Relaxed structures: Pnma PtSi(101) on P42/mnm RuO2(110)

2 cells of PtSi(101) on 3 of RuO2(110), with [010] along [1-11]; the film is strained by +4.6% and −4.2% in the plane and +0.4% along its normal. The learned potential PET-MAD placed the film on the substrate, for up to three pairs of terminations. DFT then relaxed up to 6 Å on each side of the interface, with the rest of the substrate held and the rest of the film rigid, and the same atoms of each slab alone.

The interface (48 O, 24 Pt, 24 Ru and 24 Si atoms), relaxed in r2SCAN+rVV10:
120
Lattice="3.1103 6.3195 0 -6.2205 6.3195 0 0 0 38.4" pbc="T T F"
O -0.004 0.005 7.162
O -3.115 6.324 7.162
O -0.004 6.324 7.162
O -1.554 1.961 8.286
O -1.553 4.363 8.284
O 1.558 4.363 8.284
Ru -4.668 6.321 8.254
Ru -1.557 6.321 8.254
Ru 1.553 6.321 8.254
O -4.664 8.28 8.286
O -1.554 8.28 8.286
O -1.553 10.682 8.284
Ru -3.108 3.162 8.43
Ru 0.002 3.162 8.43
Ru -3.108 9.482 8.43
O -6.219 6.321 9.543
O -3.109 6.321 9.543
O 0.002 6.321 9.543
O -0.001 3.159 10.299
O -3.111 9.479 10.299
O -0.001 9.479 10.299
Ru 0.001 0.002 11.483
Ru -1.555 3.16 11.513
Ru 1.555 3.16 11.513
O -4.664 5.1 11.499
O -1.553 5.1 11.499
O 1.557 5.1 11.499
Ru -3.109 6.322 11.483
Ru 0.001 6.322 11.483
O -4.664 7.54 11.498
O -1.554 7.54 11.498
O 1.556 7.54 11.498
Ru -1.555 9.48 11.513
O -3.11 3.16 12.733
O 0 3.16 12.733
O -3.11 9.479 12.733
O 0 0 13.434
O -3.11 6.319 13.434
O 0 6.32 13.434
O -1.553 4.385 14.643
O 1.546 4.387 14.646
Ru -3.115 9.481 14.642
O -1.558 10.702 14.648
O -1.554 1.929 14.68
Ru -3.108 3.158 14.655
Ru -0.004 3.16 14.657
Ru -4.677 6.312 14.673
Ru -1.542 6.311 14.673
Ru 1.552 6.313 14.697
O -4.672 8.251 14.68
O -1.552 8.253 14.679
O -3.113 6.299 15.871
O 0.012 6.309 15.924
O -3.12 12.614 15.919
O -3.101 3.239 16.573
O -0.014 3.227 16.586
O -3.129 9.566 16.552
O -4.643 7.592 17.719
O -1.578 7.632 17.742
Ru -1.575 3.219 17.794
Ru -3.099 6.392 17.756
O 1.546 7.622 17.849
Ru -4.66 9.458 17.764
Ru -1.567 9.56 17.774
Ru 0.029 0.115 17.876
O -4.647 5.17 17.909
O -1.57 5.155 17.887
Ru -0.059 6.433 17.902
O 1.539 5.13 18.228
O -3.105 9.448 18.923
O -0.035 9.498 18.981
O -0.016 3.091 19.177
Si 1.532 5.562 19.91
Si 0.441 2.425 20.619
Pt -5.634 6.359 20.649
Pt -0.575 6.517 20.642
Pt -2.507 3.437 20.855
Pt -3.647 9.899 20.891
Si -2.87 7.416 21.169
Si -1.412 10.679 21.624
Si -1.678 5.17 22.242
Si -0.253 8.159 22.304
Si -0.134 0.588 22.849
Si 1.509 3.845 22.91
Pt -0.751 2.89 22.989
Pt -3.988 6.204 23.051
Pt 0.72 6.066 23.248
Pt -2.418 9.02 23.189
Pt -1.746 5.134 24.662
Pt -4.846 8.391 24.733
Pt -0.099 8.409 24.719
Pt -3.197 11.479 24.742
Si -4.059 4.321 24.863
Si -2.496 7.399 24.948
Si -0.843 2.879 25.545
Si 0.712 6.039 25.545
Si -5.906 6.918 26.356
Si -4.351 10.078 26.356
Si -2.622 5.567 27.015
Si -1.067 8.727 27.015
Pt -0.391 4.611 27.162
Pt -3.371 7.845 27.23
Pt 1.164 7.771 27.162
Pt -1.816 11.004 27.23
Pt -5.887 6.928 28.722
Pt -4.332 10.088 28.722
Pt -2.649 3.763 28.788
Pt -1.094 6.923 28.788
Si -0.354 2.877 29.032
Si 1.202 6.036 29.032
Si -3.245 7.87 29.658
Si -1.69 11.03 29.658
Si -2.13 5.514 30.602
Si -0.575 8.674 30.602
Pt -4.329 6.442 31.114
Pt -2.774 9.601 31.114
Si -0.368 1.03 31.229
Pt -1.036 3.346 31.19
Si 1.187 4.19 31.229
Pt 0.519 6.506 31.19

The strained slab of Pnma PtSi(101) alone (24 Pt and 24 Si atoms), relaxed in r2SCAN+rVV10:
48
Lattice="3.1103 6.3195 0 -6.2205 6.3195 0 0 0 24" pbc="T T F"
Si -0.109 2.349 6.695
Si 1.452 5.516 6.682
Pt -4.147 9.526 6.747
Pt -5.692 6.363 6.767
Pt -2.313 3.348 6.918
Pt -0.744 6.526 6.907
Si -2.947 7.47 7.402
Si -1.396 10.621 7.416
Si -1.873 5.116 8.331
Si -0.331 8.27 8.348
Si -0.062 0.616 8.941
Si 1.495 3.777 8.926
Pt -4.008 6.087 9.22
Pt -2.468 9.231 9.224
Pt -0.72 2.889 9.269
Pt 0.83 6.045 9.273
Pt -1.706 5.16 10.76
Pt -0.142 8.327 10.765
Pt -4.745 8.351 10.868
Pt -3.184 11.511 10.865
Si -4.038 4.276 10.959
Si -2.481 7.433 10.964
Si -0.826 2.893 11.626
Si 0.729 6.053 11.626
Si -5.889 6.932 12.437
Si -4.334 10.091 12.437
Si -2.606 5.58 13.096
Si -1.05 8.74 13.096
Pt -0.375 4.625 13.243
Pt 1.18 7.784 13.243
Pt -3.355 7.858 13.312
Pt -1.799 11.018 13.312
Pt -5.871 6.942 14.803
Pt -4.316 10.102 14.803
Pt -2.633 3.777 14.869
Pt -1.077 6.937 14.869
Si -0.337 2.89 15.113
Si 1.218 6.05 15.113
Si -3.228 7.884 15.739
Si -1.673 11.043 15.739
Si -2.114 5.528 16.683
Si -0.558 8.688 16.683
Pt -4.312 6.455 17.195
Pt -2.757 9.615 17.195
Si -0.352 1.044 17.31
Pt -1.02 3.36 17.271
Si 1.204 4.204 17.31
Pt 0.535 6.52 17.271
